Relaxed crystal structures

K2LiV5O14·5H2O (P-1), relaxed in r2SCAN:
{"group": "P-1", "cell": {"a": 8.427, "b": 10.046, "c": 10.812, "alpha": 69.11, "beta": 87.3, "gamma": 67.41}, "sites": [["K", "2i", 0.1762, 0.2136, 0.4822], ["K", "2i", 0.2544, 0.818, 0.9256], ["Li", "2i", 0.0604, 0.3396, 0.1287], ["V", "2i", 0.1681, 0.7921, 0.2728], ["V", "2i", 0.31, 0.4972, 0.5184], ["V", "2i", 0.3764, 0.7931, 0.501], ["V", "2i", 0.4681, 0.1993, 0.7703], ["V", "2i", 0.472, 0.5052, 0.2495], ["O", "2i", 0.0249, 0.107, 0.7977], ["O", "2i", 0.0236, 0.4808, 0.2436], ["O", "2i", 0.0459, 0.7972, 0.7262], ["O", "2i", 0.0794, 0.1958, 0.0273], ["O", "2i", 0.1225, 0.6266, 0.4265], ["O", "2i", 0.1716, 0.874, 0.4023], ["O", "2i", 0.1832, 0.485, 0.988], ["O", "2i", 0.2477, 0.637, 0.1998], ["O", "2i", 0.2636, 0.3623, 0.6476], ["O", "2i", 0.2991, 0.8878, 0.1719], ["O", "2i", 0.3107, 0.1975, 0.2437], ["O", "2i", 0.3187, 0.6187, 0.6216], ["O", "2i", 0.3431, 0.8951, 0.5921], ["O", "2i", 0.3861, 0.091, 0.8712], ["O", "2i", 0.3938, 0.3761, 0.414], ["O", "2i", 0.4318, 0.6243, 0.3941], ["O", "2i", 0.4419, 0.355, 0.8392], ["O", "2i", 0.4846, 0.8779, 0.3655], ["O", "2i", 0.5006, 0.6019, 0.8383], ["H", "2i", 0.0034, 0.0928, 0.3272], ["H", "2i", 0.0784, 0.4599, 0.7238], ["H", "2i", 0.1035, 0.215, 0.936], ["H", "2i", 0.1005, 0.5349, 0.2336], ["H", "2i", 0.1404, 0.7463, 0.682], ["H", "2i", 0.1686, 0.0938, 0.0755], ["H", "2i", 0.2635, 0.4865, 0.048], ["H", "2i", 0.2595, 0.4311, 0.9352], ["H", "2i", 0.3797, 0.0863, 0.2799], ["H", "2i", 0.3933, 0.2453, 0.2331]]}

KVO3·H2O (Pnma), relaxed in r2SCAN:
{"group": "Pnma", "cell": {"a": 8.067, "b": 3.658, "c": 13.565}, "sites": [["K", "4c", 0.24, 0.75, 0.2792], ["V", "4c", 0.0754, 0.25, 0.0822], ["O", "4c", 0.2771, 0.25, 0.0981], ["O", "4c", 0.9912, 0.25, 0.1927], ["O", "4c", 0.9617, 0.25, 0.9513], ["O", "4c", 0.1171, 0.25, 0.4124], ["H", "4c", 0.9958, 0.25, 0.4116], ["H", "4c", 0.1478, 0.25, 0.4812]]}

K2LiVO4 (Cmc21), relaxed in r2SCAN:
{"group": "Cmc2_1", "cell": {"a": 5.74, "b": 11.433, "c": 7.539}, "sites": [["K", "4a", 0, 0.0988, 0.68], ["K", "4a", 0, 0.4436, 0.82], ["Li", "4a", 0, 0.3017, 0.4013], ["V", "4a", 0, 0.1845, 0.117], ["O", "8b", 0.241, 0.1323, 0.0099], ["O", "4a", 0, 0.334, 0.1399], ["O", "4a", 0, 0.1335, 0.3304]]}

Rb2LiVO4 (Cmc21), relaxed in r2SCAN:
{"group": "Cmc2_1", "cell": {"a": 5.858, "b": 11.688, "c": 7.877}, "sites": [["Rb", "4a", 0, 0.1048, 0.68], ["Rb", "4a", 0, 0.4381, 0.82], ["Li", "4a", 0, 0.2988, 0.4012], ["V", "4a", 0, 0.1908, 0.1192], ["O", "8b", 0.2386, 0.1464, 0.0126], ["O", "4a", 0, 0.3361, 0.1527], ["O", "4a", 0, 0.1343, 0.3199]]}

K2LiVO4 (C2/m), relaxed in r2SCAN:
{"group": "C2/m", "cell": {"a": 8.36, "b": 7.683, "c": 7.482, "beta": 90.34}, "sites": [["K", "4g", 0, 0.2159, 0], ["K", "4i", 0.2982, 0, 0.3243], ["Li", "4h", 0, 0.1767, 0.5], ["V", "4i", 0.2871, 0, 0.7444], ["O", "4i", 0.0968, 0, 0.6569], ["O", "4i", 0.2788, 0, 0.9728], ["O", "8j", 0.1127, 0.3193, 0.3282]]}

KVO2(OH)2 (Fdd2), relaxed in r2SCAN:
{"group": "Fdd2", "cell": {"a": 10.786, "b": 11.217, "c": 7.098}, "sites": [["K", "8a", 0, 0, 0.52], ["V", "8a", 0, 0, 0.0063], ["O", "16b", 0.1284, 0.9562, 0.153], ["O", "16b", 0.0419, 0.1137, 0.874], ["H", "16b", 0.1934, 0.0185, 0.1508]]}

LiVO2(OH)2 (P21), relaxed in r2SCAN:
{"group": "P2_1", "cell": {"a": 4.963, "b": 7.852, "c": 5.49, "beta": 94.16}, "sites": [["Li", "2a", 0.164, 0.87, 0.7516], ["V", "2a", 0.6525, 0.6079, 0.7256], ["O", "2a", 0.3496, 0.6404, 0.8163], ["O", "2a", 0.7959, 0.8073, 0.6478], ["O", "2a", 0.8721, 0.5148, -0.0337], ["O", "2a", 0.6291, 0.4827, 0.4814], ["H", "2a", 0.0607, 0.5289, -0.074], ["H", "2a", 0.6516, 0.8921, 0.5947]]}

KVO2(OH)2 (P212121), relaxed in r2SCAN:
{"group": "P2_12_12_1", "cell": {"a": 7.767, "b": 7.77, "c": 7.088}, "sites": [["K", "4a", 0.0056, 0.7452, 0.6252], ["V", "4a", -0.0036, 0.7526, 0.1255], ["O", "4a", 0.1621, 0.8358, 0.2742], ["O", "4a", 0.8373, 0.6747, 0.2556], ["O", "4a", 0.0809, 0.5816, 0.9822], ["O", "4a", 0.9211, 0.9082, 0.9901], ["H", "4a", 0.173, 0.9635, 0.2624], ["H", "4a", 0.2094, 0.5797, 0.9856]]}

KVO3·H2O (Pna21), relaxed in r2SCAN:
{"group": "Pna2_1", "cell": {"a": 8.054, "b": 13.566, "c": 3.65}, "sites": [["K", "4a", 0.2419, 0.2798, 0.78], ["V", "4a", 0.0744, 0.0826, 0.2583], ["O", "4a", 0.277, 0.0953, 0.2451], ["O", "4a", 0.9948, 0.1944, 0.2623], ["O", "4a", 0.9686, 0.9494, 0.258], ["O", "4a", 0.1191, 0.4147, 0.3011], ["H", "4a", 0.9978, 0.4124, 0.2934], ["H", "4a", 0.1462, 0.4804, 0.3854]]}

KVO2(OH)2 (P21), relaxed in r2SCAN:
{"group": "P2_1", "cell": {"a": 8.155, "b": 6.096, "c": 4.878, "beta": 116.5}, "sites": [["K", "2a", 0.253, 0.25, 0.0741], ["V", "2a", 0.2679, 0.7509, 0.5385], ["O", "2a", 0.4276, 0.6737, 0.4008], ["O", "2a", 0.3789, 0.851, 0.8902], ["O", "2a", 0.1501, 0.5028, 0.5377], ["O", "2a", 0.1187, 0.9332, 0.3143], ["H", "2a", 0.4148, 0.7393, 0.2033], ["H", "2a", 0.0395, 0.5, 0.573]]}
